Relaxed structures from a DFT study of Ta at the coincidence interface of Mo(110) with Al-terminated α-Al2O3(0001)

They can include metastable forms and reference structures, such as a clean host or a free molecule. Learned potentials proposed many of the starting structures, and made any amorphous part.

A periodic cell (Al32Mo69O48Ta), relaxed in r2SCAN with the first 27 atoms held:
150
Lattice="6.3667 5.1451 0 -5.4572 7.7176 0 0.1768 0.0924 24.0714" pbc="T T T"
O 5.239 6.445 20.442
O 1.099 3.025 20.467
O 3.167 4.872 20.519
O 0.704 5.77 20.513
O -1.648 6.896 20.548
O 0.429 8.667 20.546
O -2.083 9.647 20.523
O 0.149 11.355 20.457
O -1.373 4.248 20.568
O 2.981 7.551 20.59
O -4.165 8.044 20.561
O 2.474 10.257 20.609
Al -0.515 2.808 21.089
Al 4.003 3.462 21.083
Al -3.272 6.664 21.111
Al 1.34 7.282 21.09
Mo -1.256 5.036 23.339
Mo 3.264 7.663 23.337
Mo 2.335 2.534 23.378
Mo 1.412 5.126 23.393
Mo -4.881 7.73 23.399
Mo 2.358 10.253 23.37
Mo 4.191 5.142 23.454
Mo -2.11 7.685 23.47
Mo -0.348 10.283 23.501
Mo 0.545 7.733 23.584
Mo -0.367 2.527 23.663
Mo 1.311 1.154 1.517
Mo 3.086 3.739 1.484
Mo -2.374 3.754 1.498
Mo 0.391 3.767 1.542
Mo -3.249 6.311 1.476
Mo -0.539 6.301 1.529
Mo 2.198 6.323 1.502
Mo -1.457 8.909 1.544
Mo 1.315 8.89 1.537
Mo 0.396 11.46 1.491
Mo 4.894 6.289 1.568
Mo -1.448 5.027 3.745
Mo 4.019 5.025 3.748
Mo -0.533 10.179 3.749
Mo -0.528 2.458 3.756
Mo 2.198 2.456 3.759
Mo 1.291 5.026 3.75
Mo -5.072 7.599 3.754
Mo -2.347 7.599 3.76
Mo 0.381 7.6 3.756
Mo 3.104 7.61 3.764
Mo 2.198 10.179 3.751
Mo 1.286 1.173 5.978
Mo -2.345 3.745 5.979
Mo 0.379 3.752 5.977
Mo 3.12 3.751 5.989
Mo -3.254 6.32 5.976
Mo -0.519 6.325 5.982
Mo 2.203 6.316 5.975
Mo 4.921 6.313 5.981
Mo -1.44 8.892 5.976
Mo 1.285 8.89 5.993
Mo 0.387 11.454 5.983
Mo -0.529 2.464 8.191
Mo 2.221 2.459 8.177
Mo -1.434 5.043 8.197
Mo 1.308 5.045 8.219
Mo 4.022 5.028 8.186
Mo -5.103 7.595 8.196
Mo -2.346 7.603 8.196
Mo 0.391 7.619 8.172
Mo 3.115 7.599 8.222
Mo -0.524 10.17 8.231
Mo 2.203 10.168 8.206
Mo 1.216 1.15 10.352
Mo -2.323 3.763 10.404
Mo 0.46 3.785 10.389
Mo 2.206 6.33 10.375
Mo -3.224 6.364 10.415
Mo -0.515 6.384 10.422
Mo 0.468 11.457 10.411
Ta 3.166 3.723 10.521
Mo 4.906 6.29 10.496
Mo -1.431 8.885 10.45
Mo 1.324 8.902 10.503
Mo 2.101 1.938 12.42
Mo -0.482 2.605 12.376
Mo -1.4 5.057 12.386
Mo 2.352 10.322 12.435
Al 2.964 7.671 12.856
Al 6.046 5.093 13.148
Al 1.662 4.658 13.167
Al -0.943 8.473 13.287
O -0.001 4.353 13.931
O 2.295 6.215 13.873
O 4.413 7.622 13.945
O 1.914 8.79 13.931
O 0.443 1.558 13.953
O -0.235 7.021 14.013
O -2.644 8.374 14.004
O 1.615 11.577 13.96
O 2.44 3.264 14.056
O 4.571 4.985 14.065
O -2.319 5.579 14.067
O -0.401 9.949 14.095
Al 4.065 3.494 14.929
Al -3.257 6.823 14.95
Al 1.266 7.357 14.967
Al -0.57 2.886 15.07
Al 3.779 6.192 15.25
Al -0.856 5.684 15.292
Al 1.007 10.101 15.285
Al 1.938 1.794 15.354
O 3.181 4.684 16.146
O 0.748 5.947 16.14
O -4.101 7.942 16.137
O 0.886 3.05 16.195
O -1.371 4.089 16.161
O 5.296 6.63 16.189
O -1.842 6.944 16.22
O 2.743 7.518 16.158
O 0.489 8.529 16.194
O -1.976 9.846 16.216
O 2.558 10.49 16.178
O 0.016 11.396 16.213
Al 3.409 9.082 17.043
Al 1.613 4.593 17.055
Al 6.147 5.218 17.055
Al -1.119 8.45 17.091
Al -0.451 2.836 17.628
Al 4.095 3.471 17.557
Al -3.187 6.682 17.584
Al 1.361 7.345 17.57
O 0.41 1.421 18.342
O 0.214 4.393 18.349
O 4.758 5.023 18.329
O 2.477 3.379 18.357
O -2.343 5.299 18.399
O 2.219 5.957 18.361
O -0.256 7.215 18.383
O 4.29 7.889 18.381
O -2.525 8.229 18.378
O 2.042 8.874 18.382
O -0.52 9.776 18.372
O 1.573 11.718 18.382
Al 1.911 1.762 19.396
Al -0.794 5.645 19.412
Al 3.76 6.283 19.383
Al 1.002 10.111 19.412
Al 1.651 4.523 19.63
Al 6.166 5.148 19.636
Al -1.103 8.385 19.677
Al 3.472 9.05 19.675

A slab (Al32Mo69O48Ta), relaxed in r2SCAN with the first 27 atoms held:
150
Lattice="6.3667 5.1451 0 -5.4572 7.7176 0 0 0 35.6" pbc="T T F"
O 1.099 3.025 13.116
O 5.239 6.445 13.091
O 0.149 11.355 13.106
O -1.373 4.248 13.217
O 3.167 4.872 13.168
O 0.704 5.77 13.162
O -1.648 6.896 13.197
O 2.981 7.551 13.239
O -4.165 8.044 13.21
O 0.429 8.667 13.195
O -2.083 9.647 13.171
O 2.474 10.257 13.258
Al -0.515 2.808 13.738
Al 4.003 3.462 13.732
Al 1.34 7.282 13.739
Al -3.272 6.664 13.76
Mo 2.335 2.534 16.026
Mo -1.256 5.036 15.988
Mo 1.412 5.126 16.042
Mo -4.881 7.73 16.048
Mo 3.264 7.663 15.986
Mo 2.358 10.253 16.019
Mo 4.191 5.142 16.103
Mo -2.11 7.685 16.119
Mo 0.545 7.733 16.233
Mo -0.348 10.283 16.15
Mo -0.367 2.527 16.312
Al 1.684 4.624 6.509
Al 6.235 5.263 6.499
Al -1.048 8.481 6.502
Al 3.499 9.127 6.512
O 2.569 3.195 6.644
O 0.497 1.675 6.662
O 0.028 4.401 6.684
O 4.578 5.043 6.674
O -2.232 5.535 6.675
O 2.314 6.182 6.667
O -0.164 7.057 6.663
O 4.385 7.702 6.651
O -2.702 8.254 6.681
O 1.844 8.899 6.692
O -0.41 10.033 6.668
O 1.66 11.553 6.657
Al 4.071 3.538 7.546
Al -0.479 2.894 7.551
Al -3.206 6.753 7.561
Al 1.34 7.396 7.564
Al 1.954 1.799 7.812
Al -0.776 5.657 7.823
Al 3.773 6.303 7.812
Al 1.044 10.157 7.824
O 0.932 3.061 8.833
O -1.36 4.055 8.809
O 3.187 4.698 8.787
O 0.764 5.972 8.83
O 5.309 6.618 8.819
O -4.088 7.907 8.799
O 0.461 8.551 8.82
O -1.965 9.823 8.824
O 2.582 10.464 8.841
O 0.022 11.416 8.837
O -1.801 6.913 8.854
O 2.75 7.563 8.851
Al 1.613 4.588 9.693
Al 6.154 5.235 9.692
Al -1.127 8.443 9.713
Al 3.429 9.085 9.719
Al -0.458 2.837 10.156
Al 4.092 3.468 10.151
Al -3.196 6.686 10.168
Al 1.35 7.338 10.166
O 0.399 1.43 10.991
O 2.493 3.373 11.014
O 0.218 4.382 11.001
O 4.761 5.015 10.98
O 2.218 5.961 11.026
O -0.249 7.217 11.048
O 4.309 7.889 11.042
O -2.524 8.224 11.026
O -0.529 9.782 11.022
O 1.58 11.709 11.043
O -2.35 5.307 11.059
O 2.038 8.868 11.051
Al 1.914 1.78 11.988
Al -0.788 5.644 12.014
Al 3.77 6.29 11.986
Al 1.005 10.123 12.014
Al 1.652 4.527 12.254
Al 6.171 5.153 12.259
Al -1.102 8.386 12.296
Al 3.473 9.05 12.307
Mo 1.486 1.241 18.242
Mo -2.2 3.844 18.223
Mo 3.261 3.829 18.206
Mo -3.073 6.401 18.199
Mo 2.373 6.409 18.225
Mo 0.568 11.548 18.217
Mo 0.565 3.854 18.264
Mo -0.364 6.392 18.252
Mo 5.073 6.38 18.286
Mo -1.282 8.999 18.266
Mo 1.493 8.98 18.256
Mo -0.353 2.546 20.477
Mo 2.376 2.545 20.483
Mo -1.274 5.117 20.47
Mo 1.465 5.114 20.473
Mo 4.193 5.113 20.478
Mo -4.892 7.688 20.479
Mo -2.172 7.686 20.487
Mo 0.555 7.687 20.484
Mo 3.281 7.694 20.484
Mo -0.356 10.266 20.467
Mo 2.37 10.267 20.476
Mo 1.453 1.251 22.701
Mo -2.173 3.825 22.7
Mo 0.556 3.833 22.704
Mo 3.293 3.83 22.706
Mo -3.075 6.408 22.708
Mo -0.343 6.408 22.702
Mo 2.373 6.4 22.701
Mo 5.101 6.393 22.703
Mo -1.276 8.98 22.713
Mo 1.458 8.976 22.712
Mo 0.565 11.538 22.718
Mo -0.349 2.542 24.923
Mo -1.268 5.11 24.919
Mo 1.484 5.131 24.93
Mo 4.197 5.112 24.907
Mo -4.911 7.677 24.928
Mo -2.166 7.699 24.919
Mo 0.543 7.699 24.918
Mo 3.277 7.66 24.935
Mo 2.384 10.249 24.937
Mo 2.377 2.544 24.956
Mo -0.351 10.269 24.954
Mo -0.367 6.358 27.112
Mo 2.379 6.399 27.075
Mo 5.134 6.41 27.119
Mo 1.525 8.987 27.149
Mo 0.544 11.533 27.121
Mo 1.467 1.247 27.195
Mo -2.177 3.803 27.172
Mo 3.252 3.835 27.162
Mo 0.552 3.851 27.172
Mo -3.092 6.416 27.17
Ta -1.258 8.979 27.234
Mo -0.331 2.607 29.101
Mo 2.203 2.563 29.079
Mo -1.315 5.075 29.099
Mo 2.527 10.272 29.055

A slab (Al32Mo69O48Ta), relaxed in r2SCAN with the first 27 atoms held:
150
Lattice="6.3667 5.1451 0 -5.4572 7.7176 0 0 0 35.6" pbc="T T F"
O 1.099 3.025 13.116
O 5.239 6.445 13.091
O 0.149 11.355 13.106
O -1.373 4.248 13.217
O 3.167 4.872 13.168
O 0.704 5.77 13.162
O -1.648 6.896 13.197
O 2.981 7.551 13.239
O -4.165 8.044 13.21
O 0.429 8.667 13.195
O -2.083 9.647 13.171
O 2.474 10.257 13.258
Al -0.515 2.808 13.738
Al 4.003 3.462 13.732
Al 1.34 7.282 13.739
Al -3.272 6.664 13.76
Mo 2.335 2.534 16.026
Mo -1.256 5.036 15.988
Mo 1.412 5.126 16.042
Mo -4.881 7.73 16.048
Mo 3.264 7.663 15.986
Mo 2.358 10.253 16.019
Mo 4.191 5.142 16.103
Mo -2.11 7.685 16.119
Mo 0.545 7.733 16.233
Mo -0.348 10.283 16.15
Mo -0.367 2.527 16.312
Al 1.685 4.624 6.51
Al 6.235 5.263 6.5
Al -1.047 8.481 6.504
Al 3.499 9.127 6.514
O 2.569 3.195 6.646
O 0.497 1.674 6.664
O 0.028 4.401 6.686
O 4.578 5.042 6.676
O -2.232 5.534 6.676
O 2.314 6.181 6.669
O -0.164 7.057 6.665
O 4.385 7.702 6.653
O -2.702 8.254 6.683
O 1.844 8.899 6.694
O -0.41 10.032 6.669
O 1.659 11.553 6.659
Al 4.071 3.538 7.548
Al -0.478 2.894 7.553
Al -3.207 6.753 7.562
Al 1.34 7.395 7.565
Al 1.954 1.799 7.814
Al -0.776 5.657 7.825
Al 3.773 6.303 7.813
Al 1.044 10.157 7.826
O 0.932 3.06 8.835
O -1.36 4.055 8.811
O 3.187 4.698 8.788
O 0.764 5.971 8.831
O 5.309 6.617 8.82
O -4.088 7.906 8.801
O 0.461 8.55 8.822
O -1.965 9.823 8.825
O 2.582 10.464 8.842
O 0.022 11.415 8.839
O -1.801 6.913 8.855
O 2.75 7.563 8.852
Al 1.613 4.587 9.694
Al 6.154 5.235 9.693
Al -1.127 8.442 9.714
Al 3.43 9.084 9.72
Al -0.458 2.836 10.157
Al 4.092 3.468 10.152
Al -3.196 6.685 10.169
Al 1.35 7.338 10.168
O 0.399 1.43 10.992
O 2.493 3.373 11.015
O 0.218 4.381 11.002
O 4.761 5.015 10.982
O 2.218 5.96 11.027
O -0.249 7.217 11.049
O 4.309 7.889 11.043
O -2.524 8.224 11.027
O -0.529 9.782 11.023
O 1.581 11.708 11.044
O -2.349 5.306 11.06
O 2.038 8.868 11.052
Al 1.915 1.78 11.989
Al -0.788 5.644 12.014
Al 3.77 6.29 11.987
Al 1.005 10.122 12.015
Al 1.652 4.527 12.254
Al 6.171 5.154 12.259
Al -1.101 8.386 12.297
Al 3.473 9.05 12.307
Mo 1.487 1.244 18.243
Mo -2.2 3.846 18.225
Mo 3.261 3.832 18.206
Mo -3.075 6.402 18.199
Mo 2.371 6.41 18.224
Mo 0.568 11.549 18.217
Mo 0.564 3.855 18.264
Mo -0.365 6.393 18.251
Mo 5.072 6.382 18.286
Mo -1.283 9 18.266
Mo 1.492 8.98 18.256
Mo -0.356 2.547 20.479
Mo 2.372 2.545 20.484
Mo -1.276 5.118 20.467
Mo 1.463 5.115 20.475
Mo 4.189 5.114 20.474
Mo -4.898 7.691 20.48
Mo -2.173 7.688 20.485
Mo 0.554 7.691 20.483
Mo 3.28 7.696 20.488
Mo -0.359 10.269 20.465
Mo 2.371 10.271 20.476
Mo 1.458 1.253 22.696
Mo -2.179 3.831 22.699
Mo 0.551 3.839 22.701
Mo 3.291 3.834 22.712
Mo -3.08 6.406 22.702
Mo -0.349 6.411 22.705
Mo 2.373 6.405 22.7
Mo 5.099 6.402 22.713
Mo -1.279 8.982 22.714
Mo 1.452 8.98 22.713
Mo 0.562 11.543 22.712
Mo -0.36 2.536 24.902
Mo 2.362 2.55 24.946
Mo -1.274 5.121 24.932
Mo 1.477 5.143 24.939
Mo 4.19 5.106 24.908
Mo -4.917 7.67 24.93
Mo -2.165 7.706 24.922
Mo 0.549 7.698 24.907
Mo 3.265 7.669 24.941
Mo 2.379 10.26 24.937
Mo -0.357 10.263 24.964
Mo -0.404 6.443 27.132
Mo 2.368 6.403 27.078
Mo 5.138 6.422 27.125
Mo -1.262 8.962 27.131
Mo 0.545 11.545 27.123
Mo 1.479 1.24 27.174
Mo -2.192 3.797 27.177
Mo 3.292 3.811 27.166
Ta 0.569 3.873 27.197
Mo -3.106 6.412 27.188
Mo 1.49 9 27.154
Mo -0.339 2.514 29.142
Mo 2.218 2.531 29.068
Mo -1.337 5.03 29.1
Mo 2.489 10.281 29.061

A slab (Al32Mo69O48Ta), relaxed in r2SCAN with the first 27 atoms held:
150
Lattice="6.3667 5.1451 0 -5.4572 7.7176 0 0 0 35.6" pbc="T T F"
O 1.099 3.025 13.116
O 5.239 6.445 13.091
O 0.149 11.355 13.106
O -1.373 4.248 13.217
O 3.167 4.872 13.168
O 0.704 5.77 13.162
O -1.648 6.896 13.197
O 2.981 7.551 13.239
O -4.165 8.044 13.21
O 0.429 8.667 13.195
O -2.083 9.647 13.171
O 2.474 10.257 13.258
Al -0.515 2.808 13.738
Al 4.003 3.462 13.732
Al 1.34 7.282 13.739
Al -3.272 6.664 13.76
Mo 2.335 2.534 16.026
Mo -1.256 5.036 15.988
Mo 1.412 5.126 16.042
Mo -4.881 7.73 16.048
Mo 3.264 7.663 15.986
Mo 2.358 10.253 16.019
Mo 4.191 5.142 16.103
Mo -2.11 7.685 16.119
Mo 0.545 7.733 16.233
Mo -0.348 10.283 16.15
Mo -0.367 2.527 16.312
Al 1.685 4.624 6.51
Al 6.235 5.263 6.5
Al -1.047 8.481 6.504
Al 3.499 9.127 6.514
O 2.569 3.195 6.646
O 0.497 1.674 6.664
O 0.028 4.401 6.686
O 4.578 5.042 6.676
O -2.232 5.534 6.676
O 2.314 6.181 6.669
O -0.164 7.057 6.665
O 4.385 7.702 6.653
O -2.702 8.254 6.683
O 1.844 8.899 6.694
O -0.41 10.032 6.669
O 1.659 11.553 6.659
Al 4.071 3.538 7.548
Al -0.478 2.894 7.553
Al -3.207 6.753 7.563
Al 1.34 7.395 7.566
Al 1.954 1.799 7.814
Al -0.776 5.657 7.825
Al 3.773 6.303 7.813
Al 1.044 10.157 7.826
O 0.932 3.06 8.835
O -1.36 4.055 8.811
O 3.187 4.698 8.789
O 0.764 5.971 8.831
O 5.309 6.617 8.82
O -4.088 7.906 8.801
O 0.462 8.55 8.822
O -1.965 9.823 8.826
O 2.582 10.464 8.843
O 0.022 11.415 8.839
O -1.801 6.913 8.856
O 2.75 7.563 8.853
Al 1.613 4.587 9.694
Al 6.154 5.235 9.693
Al -1.127 8.442 9.715
Al 3.43 9.084 9.72
Al -0.458 2.836 10.157
Al 4.092 3.468 10.153
Al -3.196 6.685 10.169
Al 1.35 7.338 10.168
O 0.399 1.43 10.992
O 2.493 3.373 11.015
O 0.218 4.381 11.002
O 4.761 5.015 10.982
O 2.218 5.961 11.027
O -0.249 7.217 11.05
O 4.309 7.889 11.043
O -2.524 8.224 11.027
O -0.529 9.782 11.023
O 1.581 11.708 11.044
O -2.349 5.306 11.06
O 2.038 8.868 11.052
Al 1.915 1.78 11.989
Al -0.788 5.644 12.014
Al 3.77 6.29 11.987
Al 1.005 10.122 12.015
Al 1.652 4.527 12.254
Al 6.171 5.154 12.259
Al -1.102 8.386 12.297
Al 3.473 9.05 12.308
Mo 1.486 1.242 18.242
Mo -2.2 3.845 18.225
Mo 3.261 3.83 18.205
Mo -3.075 6.4 18.199
Mo 2.372 6.409 18.225
Mo 0.569 11.549 18.218
Mo 0.564 3.854 18.264
Mo -0.365 6.393 18.251
Mo 5.071 6.38 18.286
Mo -1.283 9 18.267
Mo 1.491 8.979 18.256
Mo -0.354 2.546 20.479
Mo 2.371 2.544 20.486
Mo -1.276 5.117 20.467
Mo 1.463 5.115 20.475
Mo 4.189 5.114 20.476
Mo -4.898 7.688 20.479
Mo -2.175 7.687 20.486
Mo 0.553 7.689 20.483
Mo 3.277 7.696 20.486
Mo -0.36 10.267 20.466
Mo 2.37 10.269 20.476
Mo 1.457 1.256 22.706
Mo -2.176 3.826 22.699
Mo 0.547 3.837 22.702
Mo 3.29 3.831 22.71
Mo -3.08 6.406 22.702
Mo -0.351 6.41 22.707
Mo 2.37 6.4 22.699
Mo 5.096 6.397 22.705
Mo -1.277 8.98 22.712
Mo 1.451 8.979 22.714
Mo 0.562 11.541 22.713
Mo -0.353 2.545 24.918
Mo 2.358 2.544 24.93
Mo -1.272 5.117 24.924
Mo 4.188 5.111 24.905
Mo -4.917 7.667 24.925
Mo -2.166 7.705 24.938
Mo 0.547 7.692 24.899
Mo 3.268 7.671 24.937
Mo 2.383 10.256 24.935
Mo 1.476 5.135 24.95
Mo -0.366 10.26 24.976
Mo -0.392 6.395 27.127
Mo 2.359 6.44 27.076
Mo 5.129 6.399 27.108
Mo -1.262 8.953 27.127
Mo 1.486 8.983 27.146
Mo 0.595 11.559 27.125
Mo 1.468 1.249 27.18
Mo -2.167 3.813 27.171
Mo 0.544 3.839 27.174
Ta 3.274 3.833 27.212
Mo -3.106 6.399 27.186
Mo 2.099 2.445 29.143
Mo -0.309 2.54 29.115
Mo -1.314 5.061 29.096
Mo 2.506 10.231 29.056

A slab (Al32Mo69O48Ta), relaxed in r2SCAN with the first 27 atoms held:
150
Lattice="6.3667 5.1451 0 -5.4572 7.7176 0 0 0 35.6" pbc="T T F"
O 1.099 3.025 13.116
O 5.239 6.445 13.091
O 0.149 11.355 13.106
O -1.373 4.248 13.217
O 3.167 4.872 13.168
O 0.704 5.77 13.162
O -1.648 6.896 13.197
O 2.981 7.551 13.239
O -4.165 8.044 13.21
O 0.429 8.667 13.195
O -2.083 9.647 13.171
O 2.474 10.257 13.258
Al -0.515 2.808 13.738
Al 4.003 3.462 13.732
Al 1.34 7.282 13.739
Al -3.272 6.664 13.76
Mo 2.335 2.534 16.026
Mo -1.256 5.036 15.988
Mo 1.412 5.126 16.042
Mo -4.881 7.73 16.048
Mo 3.264 7.663 15.986
Mo 2.358 10.253 16.019
Mo 4.191 5.142 16.103
Mo -2.11 7.685 16.119
Mo 0.545 7.733 16.233
Mo -0.348 10.283 16.15
Mo -0.367 2.527 16.312
Al 1.684 4.624 6.51
Al 6.235 5.263 6.5
Al -1.048 8.481 6.503
Al 3.499 9.127 6.514
O 2.569 3.195 6.646
O 0.497 1.674 6.664
O 0.028 4.401 6.686
O 4.578 5.042 6.675
O -2.232 5.535 6.676
O 2.314 6.181 6.669
O -0.164 7.057 6.665
O 4.385 7.702 6.652
O -2.702 8.254 6.683
O 1.844 8.899 6.693
O -0.41 10.033 6.669
O 1.659 11.553 6.659
Al 4.071 3.538 7.548
Al -0.478 2.894 7.553
Al -3.207 6.753 7.563
Al 1.34 7.395 7.566
Al 1.954 1.799 7.814
Al -0.776 5.657 7.825
Al 3.773 6.303 7.813
Al 1.044 10.157 7.826
O 0.932 3.06 8.835
O -1.36 4.055 8.811
O 3.187 4.698 8.788
O 0.764 5.971 8.831
O 5.309 6.617 8.82
O -4.088 7.906 8.801
O 0.462 8.55 8.822
O -1.965 9.823 8.826
O 2.582 10.464 8.842
O 0.022 11.415 8.839
O -1.801 6.913 8.855
O 2.75 7.563 8.852
Al 1.613 4.587 9.694
Al 6.155 5.235 9.693
Al -1.127 8.442 9.715
Al 3.429 9.084 9.72
Al -0.458 2.836 10.157
Al 4.092 3.468 10.153
Al -3.196 6.685 10.169
Al 1.35 7.338 10.168
O 0.399 1.43 10.992
O 2.493 3.373 11.015
O 0.218 4.381 11.002
O 4.761 5.015 10.982
O 2.218 5.961 11.027
O -0.249 7.217 11.05
O 4.309 7.889 11.043
O -2.524 8.224 11.027
O -0.529 9.782 11.023
O 1.581 11.708 11.044
O -2.349 5.306 11.06
O 2.038 8.868 11.052
Al 1.915 1.78 11.989
Al -0.788 5.644 12.014
Al 3.77 6.29 11.987
Al 1.005 10.122 12.015
Al 1.652 4.528 12.254
Al 6.171 5.154 12.259
Al -1.102 8.386 12.297
Al 3.473 9.05 12.308
Mo 1.486 1.243 18.241
Mo -2.202 3.845 18.224
Mo 3.26 3.831 18.206
Mo -3.075 6.402 18.201
Mo 2.372 6.41 18.224
Mo 0.568 11.55 18.218
Mo 0.563 3.854 18.264
Mo -0.366 6.392 18.251
Mo 5.071 6.382 18.287
Mo -1.283 9 18.266
Mo 1.491 8.98 18.257
Mo -0.355 2.547 20.477
Mo 2.371 2.545 20.483
Mo -1.275 5.118 20.468
Mo 1.461 5.117 20.475
Mo 4.188 5.116 20.476
Mo -4.899 7.69 20.48
Mo -2.176 7.686 20.484
Mo 0.554 7.692 20.483
Mo 3.278 7.698 20.487
Mo -0.361 10.268 20.467
Mo 2.37 10.27 20.476
Mo 1.453 1.254 22.705
Mo -2.176 3.827 22.7
Mo 0.55 3.838 22.704
Mo 3.288 3.836 22.708
Mo -3.081 6.407 22.704
Mo -0.354 6.411 22.706
Mo 2.369 6.404 22.701
Mo 5.095 6.399 22.705
Mo -1.277 8.984 22.715
Mo 1.451 8.981 22.716
Mo 0.562 11.544 22.709
Mo -0.357 2.55 24.933
Mo 2.362 2.551 24.939
Mo -1.267 5.119 24.924
Mo 1.477 5.142 24.94
Mo 4.193 5.113 24.907
Mo -4.925 7.678 24.927
Mo -2.169 7.703 24.942
Mo 0.551 7.697 24.911
Mo 3.274 7.668 24.943
Mo 2.381 10.258 24.928
Mo -0.369 10.265 24.959
Mo -3.096 6.419 27.149
Mo -0.389 6.397 27.121
Mo 2.378 6.405 27.078
Mo 5.133 6.411 27.127
Mo -1.272 8.973 27.128
Mo 1.475 8.981 27.124
Mo 0.557 11.551 27.12
Mo 1.481 1.252 27.184
Mo -2.185 3.828 27.198
Mo 3.256 3.818 27.151
Mo 0.563 3.851 27.17
Mo 2.242 2.545 29.056
Mo -0.302 2.595 29.089
Mo -1.308 5.078 29.1
Ta 2.466 10.215 29.117

A slab (Al32Mo69O48Ta), relaxed in r2SCAN with the first 27 atoms held:
150
Lattice="6.3667 5.1451 0 -5.4572 7.7176 0 0 0 35.6" pbc="T T F"
O 1.099 3.025 13.116
O 5.239 6.445 13.091
O 0.149 11.355 13.106
O -1.373 4.248 13.217
O 3.167 4.872 13.168
O 0.704 5.77 13.162
O -1.648 6.896 13.197
O 2.981 7.551 13.239
O -4.165 8.044 13.21
O 0.429 8.667 13.195
O -2.083 9.647 13.171
O 2.474 10.257 13.258
Al -0.515 2.808 13.738
Al 4.003 3.462 13.732
Al 1.34 7.282 13.739
Al -3.272 6.664 13.76
Mo 2.335 2.534 16.026
Mo -1.256 5.036 15.988
Mo 1.412 5.126 16.042
Mo -4.881 7.73 16.048
Mo 3.264 7.663 15.986
Mo 2.358 10.253 16.019
Mo 4.191 5.142 16.103
Mo -2.11 7.685 16.119
Mo 0.545 7.733 16.233
Mo -0.348 10.283 16.15
Mo -0.367 2.527 16.312
Al 1.685 4.624 6.51
Al 6.235 5.263 6.499
Al -1.048 8.481 6.503
Al 3.499 9.127 6.513
O 2.569 3.195 6.646
O 0.497 1.675 6.663
O 0.028 4.401 6.686
O 4.578 5.043 6.675
O -2.232 5.535 6.676
O 2.314 6.181 6.668
O -0.164 7.057 6.664
O 4.385 7.702 6.652
O -2.702 8.254 6.683
O 1.844 8.899 6.693
O -0.41 10.033 6.669
O 1.659 11.553 6.659
Al 4.071 3.538 7.547
Al -0.478 2.894 7.553
Al -3.207 6.753 7.562
Al 1.34 7.395 7.565
Al 1.954 1.799 7.813
Al -0.776 5.657 7.824
Al 3.773 6.303 7.812
Al 1.044 10.157 7.825
O 0.932 3.061 8.834
O -1.36 4.055 8.81
O 3.187 4.698 8.788
O 0.764 5.972 8.831
O 5.309 6.618 8.819
O -4.088 7.907 8.8
O 0.462 8.551 8.822
O -1.965 9.823 8.825
O 2.582 10.464 8.842
O 0.022 11.415 8.838
O -1.801 6.913 8.855
O 2.75 7.563 8.852
Al 1.613 4.588 9.694
Al 6.155 5.235 9.693
Al -1.127 8.442 9.714
Al 3.43 9.085 9.72
Al -0.458 2.836 10.156
Al 4.092 3.468 10.152
Al -3.196 6.685 10.169
Al 1.35 7.338 10.167
O 0.399 1.43 10.992
O 2.493 3.373 11.015
O 0.218 4.382 11.002
O 4.761 5.015 10.981
O 2.218 5.961 11.027
O -0.249 7.217 11.049
O 4.309 7.889 11.042
O -2.524 8.224 11.027
O -0.529 9.782 11.023
O 1.581 11.708 11.043
O -2.349 5.306 11.06
O 2.038 8.868 11.051
Al 1.915 1.78 11.989
Al -0.788 5.644 12.014
Al 3.77 6.29 11.987
Al 1.005 10.122 12.014
Al 1.652 4.527 12.254
Al 6.171 5.154 12.259
Al -1.102 8.386 12.297
Al 3.473 9.05 12.308
Mo 1.488 1.243 18.241
Mo -2.2 3.846 18.222
Mo 3.263 3.833 18.206
Mo -3.072 6.403 18.198
Mo 2.374 6.411 18.224
Mo 0.57 11.55 18.219
Mo 0.567 3.855 18.262
Mo -0.364 6.393 18.252
Mo 5.075 6.383 18.287
Mo -1.281 9.001 18.267
Mo 1.493 8.98 18.256
Mo -0.354 2.547 20.477
Mo 2.376 2.547 20.487
Mo -1.269 5.12 20.467
Mo 1.467 5.118 20.477
Mo 4.192 5.115 20.476
Mo -4.892 7.69 20.478
Mo -2.171 7.689 20.484
Mo 0.559 7.693 20.483
Mo 3.283 7.698 20.487
Mo -0.355 10.27 20.464
Mo 2.374 10.27 20.479
Mo 1.46 1.257 22.7
Mo -2.171 3.826 22.704
Mo 0.557 3.842 22.706
Mo 3.3 3.833 22.706
Mo -3.073 6.408 22.701
Mo -0.348 6.414 22.703
Mo 2.376 6.404 22.697
Mo 5.106 6.399 22.705
Mo -1.269 8.983 22.717
Mo 1.455 8.984 22.71
Mo 0.566 11.545 22.715
Mo -0.346 2.543 24.919
Mo 2.369 2.548 24.939
Mo -1.264 5.125 24.918
Mo 1.479 5.132 24.925
Mo 4.184 5.125 24.922
Mo -4.907 7.673 24.93
Mo -2.159 7.712 24.93
Mo 0.573 7.687 24.922
Mo 3.278 7.681 24.927
Mo 2.388 10.265 24.936
Mo -0.35 10.267 24.958
Mo 3.278 3.8 27.144
Mo -0.402 6.395 27.119
Mo 5.162 6.419 27.12
Mo -1.264 8.967 27.125
Mo 1.482 9.012 27.146
Mo 0.566 11.562 27.121
Mo 1.497 1.256 27.187
Mo -2.167 3.804 27.162
Mo 0.561 3.863 27.163
Mo -3.102 6.41 27.186
Ta 2.379 6.407 27.213
Mo -0.298 2.615 29.099
Mo 2.237 2.593 29.06
Mo -1.306 5.053 29.099
Mo 2.524 10.22 29.059
